Relaxed structures: amorphous Zr66La28Al6 oxynitride with 41% N

A learned potential made each cell by melting and quenching, and DFT then relaxed it at 0 K.

A cell of the glass, with its volume free (Al2La11N25O36Zr27), relaxed in r2SCAN+rVV10:
101
Lattice="11.3484 0 0 0 11.3484 0 0 0 11.3484" pbc="T T T"
O 7.104 4.406 0.063
O 3.666 7.781 0.127
N 1.397 1.331 0.172
La 7.748 2.168 0.187
Zr 2.246 9.471 0.226
O 1.539 4.705 0.277
Zr 10.849 0.305 0.361
Zr 2.649 2.945 0.378
O 10.164 5.415 0.351
Al 7.411 10.328 0.398
La 8.185 6.569 0.527
N 1.024 7.566 0.525
O 4.659 2.415 0.847
O 8.841 11.199 1.135
Zr 5.405 4.412 1.408
N 0.487 10.213 1.52
O 5.991 6.501 1.619
Zr 5.169 8.519 1.58
N 3.571 10.185 1.643
Zr 4.965 0.405 1.66
Zr 2.403 6.214 1.672
La 11.024 3.981 2.006
O 9.266 8.178 2.029
N 6.329 10.256 2
Zr 11.261 8.358 2.109
O 10.458 1.592 2.152
O 7.156 1.474 2.442
O 1.996 2.894 2.421
N 3.781 4.835 2.596
O 3.625 7.467 2.71
La 1.311 0.785 3.031
N 6.541 4.182 3.094
N 1.085 5.829 3.137
Zr 8.901 0.613 3.213
O 9.501 5.597 3.386
N 4.833 0.796 3.693
N 5.746 8.354 3.732
Zr 5.338 6.271 3.777
O 0.62 8.682 3.985
Zr 6.08 10.306 4.099
Zr 6.259 2.307 4.178
Zr 2.422 4.209 4.163
La 8.48 7.987 4.295
N 0.281 3.483 4.435
Zr 8.084 4.658 4.435
La 3.12 8.885 4.363
N 8.443 2.377 4.509
N 8.069 10.445 4.57
O 10.644 0.532 4.67
O 2.206 11.093 4.905
Zr 11.221 5.602 4.985
N 7.067 6.276 5.185
O 3.218 2.755 5.426
N 4.184 6.15 5.44
Zr 10.223 2.411 5.519
O 6.154 3.829 5.656
Zr 3.905 0.778 5.773
O 10.216 7.289 5.829
O 4.66 10.109 5.817
La 0.267 9.94 5.861
O 9.596 4.511 5.993
N 1.589 5.289 6.065
N 6.051 1.286 6.343
Al 5.685 5.392 6.482
O 2.353 8.623 6.71
Zr 2.863 6.595 6.975
La 7.785 10.872 6.99
Zr 7.236 2.806 7.179
N 9.139 1.981 7.396
O 10.02 10.228 7.413
La 2.543 3.457 7.645
O 7.15 4.914 7.626
N 3.164 0.592 7.668
La 9.042 6.325 7.693
O 7.95 8.526 7.813
Zr 3.796 9.714 7.917
N 4.504 5.158 8.048
O 0.673 2.074 8.2
O 5.802 10.33 8.437
N 4.604 7.904 8.556
Zr 10.296 2.757 8.888
O 10.519 4.734 8.971
N 1.912 6.208 8.995
N 6.712 2.721 9.198
Zr 6.509 8.512 9.226
Zr 9.969 9.481 9.242
La 5.048 1.062 9.322
Zr 1.758 0.611 9.458
Zr 6.162 4.705 9.473
O 10.253 7.502 9.574
O 7.189 6.55 9.677
O 3.07 2.42 9.752
Zr 3.698 6.511 9.825
N 2.993 10.305 9.805
N 0.078 10.711 9.947
O 8.303 10.089 10.095
Zr 0.263 6.124 10.368
O 9.869 2.024 10.684
O 4.482 4.909 10.865
O 6.309 0.342 11.189
O 6.622 8.695 11.316

A cell of the glass, with its volume free (Al3La11N24O35Zr25), relaxed in r2SCAN+rVV10:
98
Lattice="11.2813 0 0 0 11.2813 0 0 0 11.2813" pbc="T T T"
N 1.473 9.952 0.271
O 9.104 7.328 0.437
Zr 4.551 2.983 0.721
N 6.316 4.21 0.762
O 7.456 10.259 0.753
O 0.879 3.075 1.1
O 0.227 6.785 1.199
N 3.357 7.429 1.19
Al 11.257 10.697 1.175
La 3.597 10.914 1.222
La 9.892 2.522 1.282
O 5.386 1.166 1.363
La 1.996 5.174 1.506
Zr 1.514 8.423 1.584
O 10.908 0.642 2.441
O 3.774 3.873 2.388
Zr 9.79 7.483 2.357
N 10.996 9.305 2.514
Al 7.208 10.086 2.466
Zr 7.154 4.545 2.617
O 5.625 9.349 2.717
O 2.652 0.827 2.918
N 5.655 6.179 3.032
Zr 4.23 7.893 3.055
N 8.819 3.338 3.21
N 8.508 6.04 3.175
O 8.378 8.886 3.181
N 2.574 9.243 3.256
N 7.923 0.209 3.416
O 0.364 4.306 3.787
Zr 9.768 10.573 3.833
O 2.934 6.219 3.854
La 0.993 1.989 3.956
Zr 4.499 4.843 4.135
N 11.051 6.913 4.209
Al 2.865 10.87 4.16
N 6.135 3.407 4.282
Zr 9.702 4.895 4.412
Zr 8.164 1.863 4.607
La 7.062 7.459 4.665
O 4.392 0.148 4.798
Zr 0.904 8.921 4.771
Zr 1.259 5.871 4.964
O 10.003 0.971 5.069
N 3.116 3.28 5.241
O 4.673 8.456 5.242
N 1.416 10.963 5.218
Zr 4.965 2.095 5.352
N 10.398 9.529 5.643
O 9.051 3.548 5.934
O 5.308 5.874 5.873
O 8.594 6.199 5.901
Zr 5.764 10.384 5.949
N 6.757 1.015 5.985
N 1.721 7.571 6.245
O 0.337 4.897 6.601
O 0.466 2.203 6.688
Zr 3.772 7.17 6.747
Zr 11.242 11.263 6.702
Zr 2.034 3.595 6.908
La 7.099 4.703 6.97
O 6.703 8.901 7.033
La 10.311 7.244 7.087
O 5.295 2.94 7.224
O 3.222 5.194 7.556
N 5.04 11.053 7.667
Zr 10.183 3.473 7.757
Zr 6.563 1.38 8.063
O 1.387 10.581 8.141
O 9.901 10.938 8.243
N 8.315 2.582 8.434
N 3.967 8.103 8.532
O 2.676 2.698 8.599
O 9.633 5.237 8.576
Zr 5.625 9.244 8.826
La 3.208 0.46 9.026
Zr 4.463 4.006 8.989
N 6.224 5.048 9.215
La 1.595 8.656 9.322
O 7.423 11.163 9.318
N 10.704 7.745 9.352
N 11.033 2.421 9.455
Zr 9.502 1.032 9.577
N 5.61 2.26 9.908
O 6.688 8.124 10.101
Zr 7.439 3.726 10.317
La 8.823 9.14 10.3
Zr 1.484 3.089 10.445
O 4.862 10.551 10.43
O 0.858 5.057 10.464
Zr 10.365 6.025 10.518
N 3.535 4.389 10.804
Zr 6.517 0.524 11.119
O 2.921 1.612 11.143
O 8.153 1.816 11.158
La 5.395 6.476 11.218
O 10.112 11.145 11.195
O 9.135 4.471 11.264

A cell of the glass, with its volume free (Al2La11N25O36Zr27), relaxed in r2SCAN+rVV10:
101
Lattice="11.3765 0 0 0 11.3765 0 0 0 11.3765" pbc="T T T"
O 9.616 3.245 0.098
N 9.97 6.344 0.13
Al 4.653 11.254 0.18
N 9.408 9.105 0.337
N 0.578 1.346 0.418
Zr 10.798 11.008 0.388
O 6.398 3.576 0.642
O 3.72 3.748 0.758
N 7.187 7.181 0.848
La 7.666 1.714 0.909
La 5.036 8.19 0.941
N 0.999 4.081 1.045
O 1.262 8.187 1.206
La 8.279 5.036 1.275
La 2.43 5.905 1.429
N 7.08 10.098 1.413
Zr 11.043 2.675 1.873
O 4.454 10.866 1.859
Zr 8.276 8.503 2.01
O 9.58 1.049 2.177
Zr 5.034 3.599 2.375
O 0.221 10.648 2.416
O 4.726 5.676 2.464
La 2.383 0.457 2.659
O 9.949 4.188 2.806
N 6.279 1.609 3.089
Zr 0.878 8.701 3.122
Zr 6.112 10.851 3.118
N 7.124 4.414 3.318
N 5.73 8.403 3.348
O 9.99 9.016 3.36
O 0.698 2.136 3.467
N 3.591 2.594 3.5
O 1.509 6.798 3.471
Zr 6.252 6.36 3.747
Zr 9.938 11.116 3.679
N 8.402 6.806 3.757
O 2.485 9.65 3.779
Al 7.112 2.811 4.225
O 7.966 10.674 4.299
Zr 9.111 4.816 4.507
Zr 1.982 2.992 4.876
N 5.039 10.807 4.894
O 2.483 0.794 5.048
Zr 4.58 8.748 5.038
Zr 9.679 7.81 5.082
Zr 4.609 1.545 5.15
N 8.685 2.691 5.215
O 10.929 0.061 5.327
O 2.617 4.923 5.284
O 0.307 8.529 5.283
N 5.795 3.358 5.453
N 10.641 5.969 5.516
O 5.39 6.52 5.524
Zr 1.468 6.61 5.553
O 2.875 8.064 5.939
La 1.8 10.341 6.199
Zr 7.067 10.625 6.209
O 0.43 2.887 6.379
Zr 10.052 1.666 6.509
O 8.584 8.648 6.502
N 3.337 2.661 6.558
Zr 4.443 4.414 6.643
O 8.134 5.225 6.586
O 5.826 9.073 6.669
O 6.162 0.967 6.824
O 8.748 0.049 7.034
Zr 7.407 3.361 7.056
La 6.716 7.105 7.509
O 1.342 6.106 7.56
La 10.492 5.286 7.789
Zr 1.723 2.246 8.021
N 9.201 2.898 8.088
O 4.341 6 8.141
N 2.56 0.3 8.244
O 11.168 0.899 8.192
N 5.754 3.612 8.19
La 9.89 9.842 8.359
La 4.823 1.423 8.721
O 2.401 8.755 8.673
Zr 2.659 6.832 9.006
O 10.151 7.555 9.045
N 7.664 9.01 9.294
N 3.158 3.032 9.354
N 0.453 3.369 9.5
O 7.321 5.929 9.507
Zr 10.213 2.05 9.645
Zr 2.364 10.419 9.817
La 5.195 4.742 10.205
N 0.389 9.957 10.301
N 1.205 6.312 10.44
Zr 8.406 7.351 10.392
N 9.189 0.366 10.543
O 4.216 9.791 10.693
O 6.109 0.541 10.801
Zr 7.718 10.339 10.806
Zr 11.263 4.799 10.93
O 3.897 6.669 10.852
Zr 11.355 7.904 10.963
Zr 2.228 2.695 11.129
O 3.23 0.806 11.165

A cell of the glass, with its volume free (Al3La11N24O35Zr25), relaxed in r2SCAN+rVV10:
98
Lattice="11.2949 0 0 0 11.2949 0 0 0 11.2949" pbc="T T T"
Zr 9.437 2.808 0.137
N 2.08 6.382 0.237
Zr 6.351 3.732 0.292
Al 5.984 6.652 0.445
O 4.878 8.046 0.365
Zr 1.262 11.147 0.399
N 10.849 4.174 0.786
O 5.558 11.05 0.866
N 0.019 9.452 1.004
O 11.046 1.272 1.229
O 7.817 2.563 1.377
N 2.955 0.354 1.453
N 4.806 2.642 1.489
La 9.416 6.999 1.664
Zr 1.458 8.129 1.735
La 3.575 4.947 1.751
N 6.121 5.481 1.847
La 9.376 10.801 1.885
Zr 4.336 10.04 2.155
Zr 0.187 2.987 2.544
O 8.255 8.789 2.553
N 2.093 3.356 2.723
Zr 3.36 1.744 2.923
O 0.131 7.23 2.98
N 2.52 9.281 3.093
N 5.35 8.336 3.226
La 6.529 1.961 3.291
O 2.724 6.394 3.319
O 8.524 5.994 3.485
O 10.94 4.578 3.679
Zr 6.608 6.405 3.697
N 4.894 11.267 3.698
N 8.058 0.006 3.855
Zr 6.964 9.505 4.025
O 10.654 1.922 4.166
O 4.528 2.754 4.312
Zr 0.981 5.896 4.4
Zr 3.699 7.893 4.386
O 2.134 0.885 4.571
Al 2.184 10.349 4.604
O 6.591 4.818 4.877
La 9.054 4.302 5.072
O 0.531 10.282 5.224
O 7.666 2.364 5.325
O 7.331 7.929 5.277
O 1.794 7.502 5.58
Al 4.775 10.97 5.566
Zr 0.132 0.984 5.726
Zr 8.058 0.511 5.817
N 3.458 9.652 5.834
O 1.857 4.734 5.904
N 4.776 6.854 5.921
La 3.163 2.801 6.024
O 10.8 6.068 6.046
N 6.488 10.429 6.044
La 11.125 8.478 6.531
O 9.875 11.279 6.632
O 4.45 0.938 6.821
Zr 5.997 5.247 6.757
N 10.764 2.982 7.047
Zr 6.198 8.542 7.116
O 8.031 4.648 7.241
O 1.522 1.12 7.319
Zr 3.166 7.531 7.261
Zr 0.427 4.689 7.397
N 4.777 3.758 7.586
O 7.734 1.551 8.039
O 6.623 6.686 7.997
Zr 5.692 1.738 8.347
Zr 8.954 3.257 8.441
N 1.553 8.282 8.426
La 3.058 10.646 8.379
N 4.506 8.645 8.506
O 7.518 9.169 8.506
O 10.102 8.685 8.633
O 3.322 6.16 8.715
O 10.418 5.132 8.92
La 9.239 10.975 9.027
Zr 0.806 1.943 9.051
La 8.603 6.738 9.143
N 1.656 3.89 9.157
Zr 3.846 4.31 9.322
N 5.051 0.188 9.456
N 10.154 1.99 9.684
O 0.322 10.861 9.711
Zr 0.316 8.745 10.029
N 5.152 2.808 10.093
O 2.352 1.154 10.23
N 8.11 3.925 10.284
Zr 3.352 7.683 10.302
La 6.341 9.64 10.471
Zr 0.491 5.265 10.661
O 5.019 5.427 10.762
O 10.643 6.999 10.795
N 2.353 9.302 11.021
O 7.514 7.26 11.133
O 8.404 10.75 11.099
Zr 4.327 1.165 11.226

A cell of the glass, with its volume free (Al2La11N25O36Zr27), relaxed in r2SCAN+rVV10:
101
Lattice="11.2913 0 0 0 11.2913 0 0 0 11.2913" pbc="T T T"
N 2.07 5.174 0.045
N 3.546 2.305 0.259
O 9.671 2.351 0.33
N 9.777 10.764 0.34
O 10.3 7.817 0.483
Zr 0.372 6.207 0.592
La 6.141 6.302 0.607
O 3.63 10.738 0.614
N 6.968 3.424 0.725
N 7.3 8.382 0.653
O 1.034 9.534 1.248
N 6.595 11.08 1.248
O 0.808 2.855 1.272
Zr 8.39 0.706 1.5
La 1.308 0.618 1.615
La 3.137 8.588 1.645
La 2.844 4.006 2.044
Zr 10.402 3.598 2.215
La 4.782 0.797 2.401
O 5.303 4.898 2.386
La 10.194 9.182 2.448
O 0.532 5.419 2.57
Zr 6.982 9.253 2.574
O 8.835 5.006 2.745
N 8.817 2.337 2.835
O 3.057 6.402 2.777
Zr 7.229 3.718 2.852
N 5.219 8.153 3.052
N 2.733 1.884 3.188
N 8.698 10.924 3.243
O 8.332 7.985 3.509
O 3.218 10.475 3.639
O 6.073 2.287 3.918
O 11.16 2.881 3.925
Zr 4.886 6.218 3.898
O 0.208 7.862 3.928
O 5.948 10.592 3.976
N 0.431 10.985 3.991
Zr 10.024 1.129 4.224
Zr 1.546 6.351 4.222
O 6.603 4.924 4.59
Zr 2.245 0.828 4.778
La 8.89 6.244 4.835
O 2.612 8.044 4.903
Zr 4.457 9.348 4.856
Zr 1.023 9.379 5.136
N 3.475 5.13 5.209
Zr 7.164 0.119 5.472
Zr 5.389 3.242 5.605
O 5.15 7.485 5.73
N 8.922 1.218 5.862
O 3.715 2.018 5.931
O 0.538 5.685 5.88
O 0.811 1.505 6.177
O 8.046 9.723 6.2
La 1.72 3.666 6.542
O 10.976 8.832 6.51
N 5.435 10.24 6.524
N 2.517 10.511 6.461
N 6.269 1.718 6.801
O 7.929 7.003 6.797
Zr 4.123 6.145 7.002
O 8.687 4.288 7.11
O 5.482 4.623 7.104
Zr 6.599 8.527 7.259
Zr 9.565 2.472 7.399
Zr 4.51 0.637 7.452
Zr 9.465 9.685 7.737
O 2.981 7.687 7.927
Zr 1.072 0.378 7.953
La 0.526 7.092 7.991
Al 2.909 9.42 7.96
Zr 7.212 5.421 8.143
N 10.349 0.143 8.23
O 0.052 3.118 8.205
O 2.587 5.199 8.291
O 5.634 6.934 8.312
O 2.719 1.603 8.412
Al 6.811 2.041 8.581
O 1.36 9.7 8.733
N 7.625 9.191 8.934
O 4.004 10.341 8.956
N 10.292 8.393 9.139
N 8.601 2.02 9.156
N 6.733 3.734 9.276
N 5.334 1.259 9.462
N 8.057 5.952 10.048
Zr 3.149 6.411 10.085
Zr 10.15 0.861 10.23
N 1.017 0.652 10.313
Zr 3.329 0.721 10.313
La 1.218 3.33 10.268
Zr 8.661 7.89 10.403
N 1.425 7.556 10.479
Zr 8.445 3.801 10.575
O 4.642 5.043 10.625
Zr 0.338 9.302 10.553
La 5.921 9.925 10.576
Zr 5.337 3.167 10.71
O 4.376 7.75 11.131
O 10.503 4.779 11.183

A cell of the glass, with its volume free (Al2La12N26O36Zr27), relaxed in r2SCAN+rVV10:
103
Lattice="11.3926 0 0 0 11.3926 0 0 0 11.3926" pbc="T T T"
N 8.955 4.086 0.032
O 10.297 11.044 0.044
Zr 1.519 5.333 0.167
Zr 1.884 2.16 0.29
O 6.084 7.29 0.383
N 3.478 10.239 0.37
Al 0.661 11.055 0.515
O 8.756 6.703 0.807
O 11.382 6.449 0.946
Zr 4.945 0.016 1
O 6.163 3.764 1.161
N 3.762 1.77 1.31
N 0.5 3.735 1.312
N 0.765 9.461 1.445
N 8.11 1.314 1.534
Zr 4.13 3.91 1.543
Zr 9.904 5.23 1.511
Zr 7.526 8.203 1.537
N 6.744 10.181 1.533
N 2.886 5.71 1.765
N 1.137 0.895 1.854
La 10.36 1.995 2.291
Zr 2.644 9.66 2.35
N 4.255 8.346 2.492
N 9.157 9.234 2.696
Zr 7.938 11.134 3.049
O 9.034 4.079 3.055
O 4.282 11.125 3.115
Zr 2.746 1.282 3.179
N 3.142 3.335 3.338
Zr 1.313 4.342 3.285
Zr 10.979 10.028 3.331
La 6.908 3.225 3.485
O 11.008 5.735 3.545
Zr 3.592 6.625 3.477
N 7.074 7.596 3.476
O 5.272 5.189 3.67
N 9.845 0.286 3.881
O 2.055 8.151 3.911
Zr 5.501 9.078 3.982
O 1.752 10.771 4.024
O 6.875 1.114 4.186
N 0.157 3.073 4.473
Al 6.409 6.286 4.572
Zr 8.601 8.487 4.703
N 2.284 5.561 4.827
Zr 9.974 4.353 4.948
N 7.263 10.034 4.866
Zr 0.614 6.996 4.969
N 10.872 8.885 5.029
O 5.063 7.339 5.148
O 3.066 1.691 5.316
O 5.465 2.992 5.44
Zr 3.611 3.943 5.533
O 4.27 9.728 5.62
La 5.11 0.626 5.65
O 8.665 2.934 5.699
N 7.857 5.818 5.657
Zr 2.271 9.612 5.693
La 8.737 0.532 6.07
N 10.8 5.742 6.332
La 1.017 1.744 6.516
N 1.416 7.953 6.751
O 4.771 5.045 6.939
N 8.956 8.628 6.951
La 6.952 3.779 7.127
O 2.446 3.606 7.227
N 1.781 10.866 7.191
O 6.741 1.287 7.327
Zr 9.082 6.462 7.276
O 10.495 11.195 7.345
Zr 11.083 9.122 7.37
La 4.908 7.505 7.638
La 1.153 6.004 8.134
O 6.149 9.66 8.32
O 10.945 2.211 8.389
O 8.819 4.745 8.504
O 7.269 7.053 8.544
O 4.104 0.576 8.665
O 10.525 7.424 8.685
Zr 7.973 8.979 8.74
Zr 6.054 0.227 8.891
O 3.513 8.919 9.025
La 4.111 3.871 9.058
Zr 2.502 10.644 9.099
O 8.389 10.973 9.156
Zr 10.612 0.416 9.341
O 0.258 9.82 9.31
O 4.703 6.103 9.534
O 6.402 3.46 9.593
Zr 10.011 3.607 9.653
O 0.327 4.576 9.861
O 9.145 1.735 10.233
O 1.764 6.911 10.299
N 1.21 0.683 10.357
La 7.099 5.741 10.51
N 6.369 0.672 10.834
O 8.39 8.969 10.833
N 3.023 3.845 11.103
La 10.838 8.25 11.094
La 3.907 7.81 11.194
Zr 7.432 2.583 11.376
Zr 8.176 11.036 11.36
